Relaxed structures: I-42d AgAlSe2(103) on P63/mmc MoTe2(0001)

2 cells of AgAlSe2(103) on 12 of MoTe2(0001), with [010] along [1-100]; the film is strained by +2.8% and +1.5% in the plane and −2.3% along its normal. The learned potential PET-MAD placed the film on the substrate, for up to three pairs of terminations. DFT then relaxed up to 6 Å on each side of the interface, with the rest of the substrate held and the rest of the film rigid, and the same atoms of each slab alone.

The interface (24 Ag, 24 Al, 48 Mo, 48 Se and 96 Te atoms), relaxed in r2SCAN+rVV10:
240
Lattice="0 6.1415 0 -21.2749 0 0 0 0 60.48" pbc="T T F"
Te -19.507 1.024 7.379
Te -15.961 1.024 7.379
Te -12.415 1.024 7.379
Te -8.87 1.024 7.379
Te -5.324 1.024 7.379
Te -1.778 1.024 7.379
Te -17.734 4.094 7.379
Te -14.188 4.094 7.379
Te -10.642 4.094 7.379
Te -7.097 4.094 7.379
Te -3.551 4.094 7.379
Te -0.005 4.094 7.379
Mo -17.736 2.048 9.168
Mo -14.19 2.048 9.168
Mo -10.644 2.048 9.168
Mo -7.099 2.048 9.168
Mo -3.553 2.048 9.168
Mo -0.007 2.048 9.168
Mo -19.509 5.119 9.168
Mo -15.963 5.119 9.168
Mo -12.417 5.119 9.168
Mo -8.871 5.119 9.168
Mo -5.326 5.119 9.168
Mo -1.78 5.119 9.168
Te -19.508 1.024 10.962
Te -15.962 1.024 10.962
Te -12.416 1.024 10.962
Te -8.87 1.024 10.962
Te -5.325 1.024 10.962
Te -1.779 1.024 10.962
Te -17.735 4.094 10.962
Te -14.189 4.094 10.962
Te -10.643 4.094 10.962
Te -7.098 4.094 10.962
Te -3.552 4.094 10.962
Te -0.006 4.094 10.962
Te -17.729 2.047 14.44
Te -14.183 2.047 14.44
Te -10.637 2.047 14.44
Te -7.092 2.047 14.44
Te -3.546 2.047 14.44
Te 0 2.047 14.44
Te -19.502 5.118 14.44
Te -15.956 5.118 14.44
Te -12.41 5.118 14.44
Te -8.865 5.118 14.44
Te -5.319 5.118 14.44
Te -1.773 5.118 14.44
Mo -19.502 1.024 16.235
Mo -15.956 1.024 16.235
Mo -12.41 1.024 16.235
Mo -8.865 1.024 16.235
Mo -5.319 1.024 16.235
Mo -1.773 1.024 16.235
Mo -17.729 4.094 16.235
Mo -14.183 4.094 16.235
Mo -10.637 4.094 16.235
Mo -7.092 4.094 16.235
Mo -3.546 4.094 16.235
Mo 0 4.094 16.235
Te -17.729 2.047 18.031
Te -14.183 2.047 18.031
Te -10.637 2.047 18.031
Te -7.092 2.047 18.031
Te -3.546 2.047 18.031
Te 0 2.047 18.031
Te -19.502 5.118 18.031
Te -15.956 5.118 18.031
Te -12.41 5.118 18.031
Te -8.865 5.118 18.031
Te -5.319 5.118 18.031
Te -1.773 5.118 18.031
Te -19.502 1.024 21.56
Te -15.956 1.024 21.56
Te -12.41 1.024 21.56
Te -8.865 1.024 21.56
Te -5.319 1.024 21.56
Te -1.773 1.024 21.56
Te -17.729 4.094 21.56
Te -14.183 4.094 21.56
Te -10.637 4.094 21.56
Te -7.092 4.094 21.56
Te -3.546 4.094 21.56
Te 0 4.094 21.56
Mo -17.729 2.047 23.355
Mo -14.183 2.047 23.355
Mo -10.637 2.047 23.355
Mo -7.092 2.047 23.355
Mo -3.546 2.047 23.355
Mo 0 2.047 23.355
Mo -19.502 5.118 23.355
Mo -15.956 5.118 23.355
Mo -12.41 5.118 23.355
Mo -8.865 5.118 23.355
Mo -5.319 5.118 23.355
Mo -1.773 5.118 23.355
Te -19.502 1.024 25.15
Te -15.956 1.024 25.15
Te -12.41 1.024 25.15
Te -8.865 1.024 25.15
Te -5.319 1.024 25.15
Te -1.773 1.024 25.15
Te -17.729 4.094 25.15
Te -14.183 4.094 25.15
Te -10.637 4.094 25.15
Te -7.092 4.094 25.15
Te -3.546 4.094 25.15
Te 0 4.094 25.15
Te -17.745 2.046 28.611
Te -0.017 2.042 28.632
Te -14.174 2.057 28.598
Te -10.635 2.07 28.62
Te -7.089 2.074 28.637
Te -3.542 2.053 28.646
Te -19.506 5.106 28.618
Te -15.959 5.107 28.599
Te -12.408 5.135 28.616
Te -5.304 5.147 28.63
Te -1.767 5.126 28.646
Te -8.874 5.151 28.635
Mo -19.517 1.009 30.407
Mo -15.948 1.019 30.373
Mo -12.41 1.045 30.407
Mo -5.32 1.045 30.44
Mo -8.876 1.063 30.431
Mo -21.262 4.083 30.425
Mo -17.727 4.097 30.414
Mo -14.18 4.1 30.399
Mo -10.653 4.104 30.42
Mo -7.085 4.138 30.409
Mo -3.544 4.1 30.429
Mo -1.773 1.03 30.451
Te -21.257 2.042 32.237
Te -17.724 2.014 32.163
Te -14.204 2.05 32.188
Te -10.656 2.067 32.227
Te -7.1 2.114 32.195
Te -3.553 2.064 32.241
Te -19.494 5.115 32.215
Te -15.94 5.135 32.182
Te -12.425 5.144 32.198
Te -8.882 5.135 32.192
Te -5.304 5.13 32.22
Te -1.758 5.104 32.216
Ag -8.436 4.902 35.015
Se -6.666 0.574 35.225
Se -17.416 3.817 35.162
Ag -19.058 1.979 35.477
Se -2.408 0.474 35.563
Se -13.046 3.487 35.572
Ag -15.39 2.466 36.081
Ag -4.628 5.397 36.155
Se -9.308 3.055 36.606
Se -19.988 6.112 36.674
Al -11.544 2.324 36.805
Al -0.962 5.422 36.825
Al -7.313 1.701 37.127
Al -17.934 4.846 37.162
Se -16.159 0.313 37.569
Se -5.539 3.312 37.592
Ag -14.069 4.739 37.643
Ag -3.438 1.628 37.675
Se -11.993 0.494 38.219
Se -1.383 3.575 38.217
Ag -20.575 1.832 38.514
Ag -9.937 4.825 38.502
Se -7.816 0.251 38.977
Se -18.413 3.349 38.981
Al -16.596 1.811 39.38
Al -5.991 4.861 39.357
Se -4.001 0.026 39.772
Se -14.612 3.119 39.759
Al -12.642 1.795 40.145
Al -2.016 4.872 40.153
Se -0.218 0.276 40.605
Se -10.855 3.347 40.605
Ag -8.658 1.853 40.912
Ag -19.295 4.923 40.912
Se -17.278 0.501 41.267
Se -6.64 3.571 41.267
Ag -4.616 1.861 41.623
Ag -15.253 4.932 41.623
Se -13.049 0.27 41.932
Se -2.411 3.341 41.932
Al -0.591 1.828 42.393
Al -11.229 4.899 42.393
Se -9.224 0.027 42.786
Se -19.861 3.098 42.786
Al -17.855 1.826 43.174
Al -7.217 4.897 43.174
Se -5.402 0.276 43.632
Se -16.04 3.347 43.632
Ag -13.842 1.853 43.939
Ag -3.204 4.923 43.939
Se -1.187 0.501 44.294
Se -11.825 3.571 44.294
Ag -9.8 1.861 44.649
Ag -20.437 4.932 44.649
Se -18.233 0.27 44.958
Se -7.595 3.341 44.958
Al -5.775 1.828 45.42
Al -16.413 4.899 45.42
Se -14.408 0.027 45.813
Se -3.77 3.098 45.813
Al -1.764 1.826 46.201
Al -12.401 4.897 46.201
Se -10.586 0.276 46.658
Se -21.224 3.347 46.658
Ag -19.026 1.853 46.966
Ag -8.388 4.923 46.966
Se -6.371 0.501 47.321
Se -17.009 3.571 47.321
Ag -15.042 1.81 47.804
Ag -4.404 4.881 47.804
Se -2.179 0.267 47.996
Se -12.816 3.338 47.996
Al -10.997 1.803 48.452
Al -0.36 4.874 48.452
Se -19.641 0.055 48.799
Se -9.004 3.126 48.799
Al -7.084 1.772 49.243
Al -17.721 4.842 49.243
Se -15.739 0.067 49.719
Se -5.101 3.138 49.719
Ag -2.736 1.778 50.166
Ag -13.373 4.849 50.166
Se -11.528 0.591 50.423
Se -0.89 3.661 50.423
Al -16.02 2.162 50.714
Al -5.382 5.232 50.714
Se -7.443 0.153 50.939
Se -18.08 3.224 50.939
Ag -20.283 1.396 50.984
Ag -9.645 4.467 50.984
Al -12.058 2.459 51.808
Al -1.42 5.53 51.808
Se -3.702 0.077 52.002
Se -14.339 3.148 52.002
Se -0.078 0.579 53.133
Se -10.715 3.649 53.133

The strained slab of I-42d AgAlSe2(103) alone (24 Ag, 24 Al and 48 Se atoms), relaxed in r2SCAN+rVV10:
96
Lattice="0 6.1415 0 -21.2749 0 0 0 0 32" pbc="T T F"
Se -6.895 0.747 6.938
Se -17.531 3.819 6.939
Se -2.516 0.368 7.451
Se -13.153 3.438 7.451
Ag -19.005 2.005 7.761
Ag -8.368 5.075 7.761
Ag -15.543 2.508 8.02
Ag -4.906 5.58 8.019
Al -11.671 2.312 8.727
Se -9.416 3.026 8.748
Al -1.034 5.383 8.727
Se -20.053 6.097 8.747
Al -7.324 1.74 8.99
Al -17.961 4.811 8.99
Se -16.184 0.282 9.468
Se -5.547 3.354 9.467
Ag -3.452 1.616 9.569
Ag -14.089 4.686 9.569
Se -12.065 0.477 10.156
Se -1.427 3.549 10.156
Ag -20.559 1.933 10.531
Ag -9.922 5.004 10.532
Se -7.722 0.306 10.898
Se -18.36 3.376 10.898
Al -16.597 1.779 11.293
Al -5.959 4.85 11.293
Se -3.984 0.032 11.703
Se -14.621 3.103 11.703
Al -12.643 1.802 12.091
Al -2.005 4.873 12.091
Se -0.204 0.273 12.54
Se -10.841 3.344 12.54
Ag -8.643 1.85 12.848
Ag -19.281 4.92 12.848
Se -17.264 0.498 13.203
Se -6.626 3.568 13.203
Ag -4.601 1.858 13.558
Ag -15.239 4.929 13.558
Se -13.034 0.267 13.867
Se -2.397 3.338 13.867
Al -0.577 1.825 14.328
Al -11.214 4.896 14.328
Se -9.209 0.024 14.722
Se -19.847 3.095 14.722
Al -17.84 1.823 15.11
Al -7.203 4.894 15.11
Se -5.388 0.273 15.567
Se -16.025 3.344 15.567
Ag -13.828 1.85 15.874
Ag -3.19 4.92 15.874
Se -1.173 0.498 16.23
Se -11.81 3.568 16.23
Ag -9.786 1.858 16.585
Ag -20.423 4.929 16.585
Se -18.219 0.267 16.894
Se -7.581 3.338 16.894
Al -5.761 1.825 17.355
Al -16.399 4.896 17.355
Se -14.393 0.024 17.749
Se -3.756 3.095 17.749
Al -1.75 1.823 18.137
Al -12.387 4.894 18.137
Se -10.572 0.273 18.594
Se -21.209 3.344 18.594
Ag -19.012 1.85 18.901
Ag -8.374 4.92 18.901
Se -6.357 0.498 19.256
Se -16.994 3.568 19.256
Ag -15.028 1.808 19.739
Ag -4.39 4.878 19.739
Se -2.165 0.265 19.932
Se -12.802 3.335 19.932
Al -10.983 1.8 20.388
Al -0.345 4.871 20.388
Se -19.627 0.052 20.734
Se -8.99 3.123 20.734
Al -7.07 1.769 21.179
Al -17.707 4.839 21.179
Se -15.725 0.064 21.654
Se -5.087 3.135 21.654
Ag -2.722 1.775 22.102
Ag -13.359 4.846 22.102
Se -11.513 0.588 22.358
Se -0.876 3.659 22.358
Al -16.006 2.159 22.649
Al -5.368 5.23 22.649
Se -7.428 0.15 22.875
Ag -20.269 1.393 22.919
Se -18.066 3.221 22.875
Ag -9.631 4.464 22.919
Al -12.043 2.456 23.744
Al -1.406 5.527 23.744
Se -3.688 0.074 23.938
Se -14.325 3.145 23.938
Se -0.064 0.576 25.068
Se -10.701 3.647 25.068

The interface (24 Ag, 24 Al, 48 Mo, 48 Se and 96 Te atoms), relaxed in r2SCAN+rVV10:
240
Lattice="0 6.1415 0 -21.2749 0 0 0 0 60.48" pbc="T T F"
Te -19.507 1.024 7.523
Te -15.961 1.024 7.523
Te -12.415 1.024 7.523
Te -8.87 1.024 7.523
Te -5.324 1.024 7.523
Te -1.778 1.024 7.523
Te -17.734 4.094 7.523
Te -14.188 4.094 7.523
Te -10.642 4.094 7.523
Te -7.097 4.094 7.523
Te -3.551 4.094 7.523
Te -0.005 4.094 7.523
Mo -17.736 2.048 9.313
Mo -14.19 2.048 9.313
Mo -10.644 2.048 9.313
Mo -7.099 2.048 9.313
Mo -3.553 2.048 9.313
Mo -0.007 2.048 9.313
Mo -19.509 5.119 9.313
Mo -15.963 5.119 9.313
Mo -12.417 5.119 9.313
Mo -8.871 5.119 9.313
Mo -5.326 5.119 9.313
Mo -1.78 5.119 9.313
Te -19.508 1.024 11.107
Te -15.962 1.024 11.107
Te -12.416 1.024 11.107
Te -8.87 1.024 11.107
Te -5.325 1.024 11.107
Te -1.779 1.024 11.107
Te -17.735 4.094 11.107
Te -14.189 4.094 11.107
Te -10.643 4.094 11.107
Te -7.098 4.094 11.107
Te -3.552 4.094 11.107
Te -0.006 4.094 11.107
Te -17.729 2.047 14.585
Te -14.183 2.047 14.585
Te -10.637 2.047 14.585
Te -7.092 2.047 14.585
Te -3.546 2.047 14.585
Te 0 2.047 14.585
Te -19.502 5.118 14.585
Te -15.956 5.118 14.585
Te -12.41 5.118 14.585
Te -8.865 5.118 14.585
Te -5.319 5.118 14.585
Te -1.773 5.118 14.585
Mo -19.502 1.024 16.38
Mo -15.956 1.024 16.38
Mo -12.41 1.024 16.38
Mo -8.865 1.024 16.38
Mo -5.319 1.024 16.38
Mo -1.773 1.024 16.38
Mo -17.729 4.094 16.38
Mo -14.183 4.094 16.38
Mo -10.637 4.094 16.38
Mo -7.092 4.094 16.38
Mo -3.546 4.094 16.38
Mo 0 4.094 16.38
Te -17.729 2.047 18.175
Te -14.183 2.047 18.175
Te -10.637 2.047 18.175
Te -7.092 2.047 18.175
Te -3.546 2.047 18.175
Te 0 2.047 18.175
Te -19.502 5.118 18.175
Te -15.956 5.118 18.175
Te -12.41 5.118 18.175
Te -8.865 5.118 18.175
Te -5.319 5.118 18.175
Te -1.773 5.118 18.175
Te -19.502 1.024 21.704
Te -15.956 1.024 21.704
Te -12.41 1.024 21.704
Te -8.865 1.024 21.704
Te -5.319 1.024 21.704
Te -1.773 1.024 21.704
Te -17.729 4.094 21.704
Te -14.183 4.094 21.704
Te -10.637 4.094 21.704
Te -7.092 4.094 21.704
Te -3.546 4.094 21.704
Te 0 4.094 21.704
Mo -17.729 2.047 23.5
Mo -14.183 2.047 23.5
Mo -10.637 2.047 23.5
Mo -7.092 2.047 23.5
Mo -3.546 2.047 23.5
Mo 0 2.047 23.5
Mo -19.502 5.118 23.5
Mo -15.956 5.118 23.5
Mo -12.41 5.118 23.5
Mo -8.865 5.118 23.5
Mo -5.319 5.118 23.5
Mo -1.773 5.118 23.5
Te -19.502 1.024 25.295
Te -15.956 1.024 25.295
Te -12.41 1.024 25.295
Te -8.865 1.024 25.295
Te -5.319 1.024 25.295
Te -1.773 1.024 25.295
Te -17.729 4.094 25.295
Te -14.183 4.094 25.295
Te -10.637 4.094 25.295
Te -7.092 4.094 25.295
Te -3.546 4.094 25.295
Te 0 4.094 25.295
Te -10.618 2.041 28.747
Te -12.405 5.1 28.747
Te -8.851 5.116 28.749
Te -14.183 2.045 28.76
Te -7.071 2.046 28.758
Te -21.261 2.064 28.805
Te -17.731 2.052 28.785
Te -3.526 2.065 28.783
Te -19.489 5.134 28.8
Te -15.95 5.112 28.778
Te -5.309 5.135 28.765
Te -1.748 5.146 28.788
Mo -12.395 1.007 30.526
Mo -8.844 1.018 30.547
Mo -10.622 4.092 30.541
Mo -7.09 4.09 30.547
Mo -19.487 1.038 30.6
Mo -15.952 1.022 30.562
Mo -5.31 1.039 30.57
Mo -1.763 1.045 30.596
Mo -21.26 4.115 30.592
Mo -17.715 4.093 30.582
Mo -14.165 4.089 30.566
Mo -3.536 4.127 30.558
Te -14.154 2.021 32.33
Te -10.63 2.034 32.318
Te -12.38 5.119 32.338
Te -8.857 5.115 32.343
Te -5.334 5.119 32.342
Te -21.265 2.073 32.384
Te -17.7 2.051 32.384
Te -7.09 2.052 32.358
Te -3.548 2.099 32.351
Te -19.475 5.124 32.383
Te -15.935 5.122 32.358
Te -1.772 5.129 32.376
Se -14.266 3.951 35.345
Se -4.015 0.341 35.359
Se -21.241 0.216 35.817
Se -10.467 3.368 35.911
Al -2.185 5.561 36.215
Al -12.717 2.728 36.38
Se -17.55 0.584 36.858
Se -6.769 3.628 36.895
Ag -4.554 2.132 37.134
Al -19.507 5.473 37.123
Al -8.739 2.405 37.151
Ag -15.479 5.153 37.244
Se -13.211 0.773 37.628
Se -2.445 3.732 37.707
Ag -0.578 1.795 37.838
Ag -11.324 5.025 37.815
Se -9.027 0.364 38.246
Se -19.701 3.434 38.249
Al -17.763 2.021 38.76
Al -7.074 5.102 38.751
Se -5.147 0.275 39.18
Se -15.826 3.314 39.209
Al -3.193 5.072 39.545
Al -13.82 2.018 39.555
Se -1.379 0.458 40.019
Se -12.011 3.558 39.999
Ag -9.805 2 40.21
Ag -20.453 5.067 40.208
Se -18.478 0.71 40.645
Se -7.828 3.795 40.638
Ag -5.824 2.071 41.017
Ag -16.462 5.141 41.017
Se -14.258 0.479 41.326
Se -3.62 3.55 41.326
Al -1.8 2.038 41.787
Al -12.438 5.108 41.787
Se -10.432 0.236 42.181
Se -21.07 3.307 42.181
Al -19.064 2.036 42.569
Al -8.426 5.107 42.569
Se -6.611 0.485 43.026
Se -17.248 3.556 43.026
Ag -15.051 2.062 43.333
Ag -4.413 5.133 43.333
Se -2.396 0.71 43.688
Se -13.033 3.781 43.688
Ag -11.009 2.071 44.043
Ag -0.371 5.141 44.043
Se -19.442 0.479 44.352
Se -8.804 3.55 44.352
Al -6.984 2.038 44.814
Al -17.622 5.108 44.814
Se -15.617 0.236 45.207
Se -4.979 3.307 45.207
Al -2.973 2.036 45.595
Al -13.61 5.107 45.595
Se -11.795 0.485 46.052
Se -1.158 3.556 46.052
Ag -20.235 2.062 46.36
Ag -9.597 5.133 46.36
Se -7.58 0.71 46.715
Se -18.218 3.781 46.715
Ag -16.193 2.071 47.07
Ag -5.555 5.141 47.07
Se -3.351 0.479 47.379
Se -13.988 3.55 47.379
Al -12.168 2.038 47.841
Al -1.531 5.108 47.841
Se -20.833 0.263 48.236
Se -10.196 3.334 48.236
Al -8.225 1.994 48.633
Al -18.862 5.065 48.633
Se -17.09 0.515 49.024
Se -6.452 3.586 49.024
Ag -4.241 2.151 49.361
Ag -14.879 5.222 49.361
Se -12.753 0.693 49.758
Se -2.115 3.763 49.758
Ag -0.122 1.869 50.35
Ag -10.76 4.94 50.35
Se -8.631 0.493 50.452
Se -19.269 3.564 50.452
Al -17.482 1.957 50.935
Al -6.844 5.028 50.935
Se -4.753 0.185 51.154
Al -13.139 2.52 51.211
Se -15.39 3.256 51.154
Al -2.502 5.591 51.211
Ag -9.27 2.722 51.906
Ag -19.907 5.793 51.906
Ag -5.833 2.219 52.164
Ag -16.471 5.289 52.164
Se -1.02 0.586 52.477
Se -11.658 3.656 52.477
Se -17.92 0.978 52.989
Se -7.282 4.048 52.989

The strained slab of I-42d AgAlSe2(103) alone (24 Ag, 24 Al and 48 Se atoms), relaxed in r2SCAN+rVV10:
96
Lattice="0 6.1415 0 -21.2749 0 0 0 0 32" pbc="T T F"
Se -3.39 0.816 6.941
Se -14.023 3.878 6.933
Se -21.064 0.301 8.112
Se -10.427 3.37 8.114
Al -12.71 2.685 8.296
Al -2.074 5.761 8.298
Ag -4.465 1.414 9.123
Ag -15.084 4.468 9.121
Se -17.308 0.349 9.178
Se -6.672 3.419 9.177
Al -8.74 2.374 9.38
Al -19.377 5.447 9.378
Se -13.279 0.814 9.656
Se -2.641 3.887 9.655
Ag -0.801 1.996 9.93
Ag -11.44 5.065 9.931
Se -9.041 0.279 10.364
Se -19.679 3.352 10.365
Al -17.711 1.97 10.866
Al -7.073 5.039 10.867
Se -5.161 0.26 11.336
Se -15.797 3.333 11.335
Al -13.787 2.017 11.639
Al -3.15 5.088 11.64
Se -1.342 0.489 12.111
Se -11.979 3.558 12.112
Ag -9.761 1.989 12.284
Ag -20.399 5.063 12.286
Se -18.443 0.712 12.785
Se -7.806 3.781 12.785
Ag -5.787 2.09 13.13
Ag -16.424 5.161 13.13
Se -14.22 0.499 13.439
Se -3.582 3.57 13.439
Al -1.762 2.057 13.901
Al -12.4 5.128 13.901
Se -10.395 0.256 14.294
Se -21.032 3.327 14.294
Al -19.026 2.055 14.682
Al -8.389 5.126 14.682
Se -6.573 0.505 15.139
Se -17.211 3.576 15.139
Ag -15.013 2.082 15.447
Ag -4.375 5.152 15.447
Se -2.358 0.73 15.802
Se -12.996 3.801 15.802
Ag -10.971 2.09 16.157
Ag -0.334 5.161 16.157
Se -19.404 0.499 16.466
Se -8.767 3.57 16.466
Al -6.946 2.057 16.927
Al -17.584 5.128 16.927
Se -15.579 0.256 17.321
Se -4.941 3.327 17.321
Al -2.935 2.055 17.709
Al -13.573 5.126 17.709
Se -11.757 0.505 18.166
Se -1.12 3.576 18.166
Ag -20.197 2.082 18.474
Ag -9.56 5.152 18.474
Se -7.542 0.73 18.829
Se -18.18 3.801 18.829
Ag -16.155 2.09 19.184
Ag -5.518 5.161 19.184
Se -3.313 0.499 19.493
Se -13.951 3.57 19.493
Al -12.131 2.057 19.954
Al -1.493 5.128 19.954
Se -20.796 0.283 20.349
Se -10.158 3.353 20.349
Al -8.187 2.014 20.747
Al -18.824 5.084 20.747
Se -17.052 0.535 21.137
Se -6.415 3.606 21.137
Ag -4.204 2.171 21.474
Ag -14.841 5.242 21.474
Se -12.715 0.712 21.871
Se -2.078 3.783 21.871
Ag -0.085 1.889 22.464
Ag -10.722 4.96 22.464
Se -8.594 0.513 22.566
Se -19.231 3.584 22.566
Al -17.444 1.977 23.049
Al -6.806 5.047 23.049
Se -4.715 0.204 23.268
Al -13.101 2.54 23.325
Se -15.352 3.275 23.268
Al -2.464 5.611 23.325
Ag -9.232 2.741 24.02
Ag -19.869 5.812 24.02
Ag -5.796 2.238 24.277
Ag -16.433 5.309 24.277
Se -0.983 0.605 24.591
Se -11.62 3.676 24.591
Se -17.882 0.997 25.102
Se -7.245 4.068 25.102
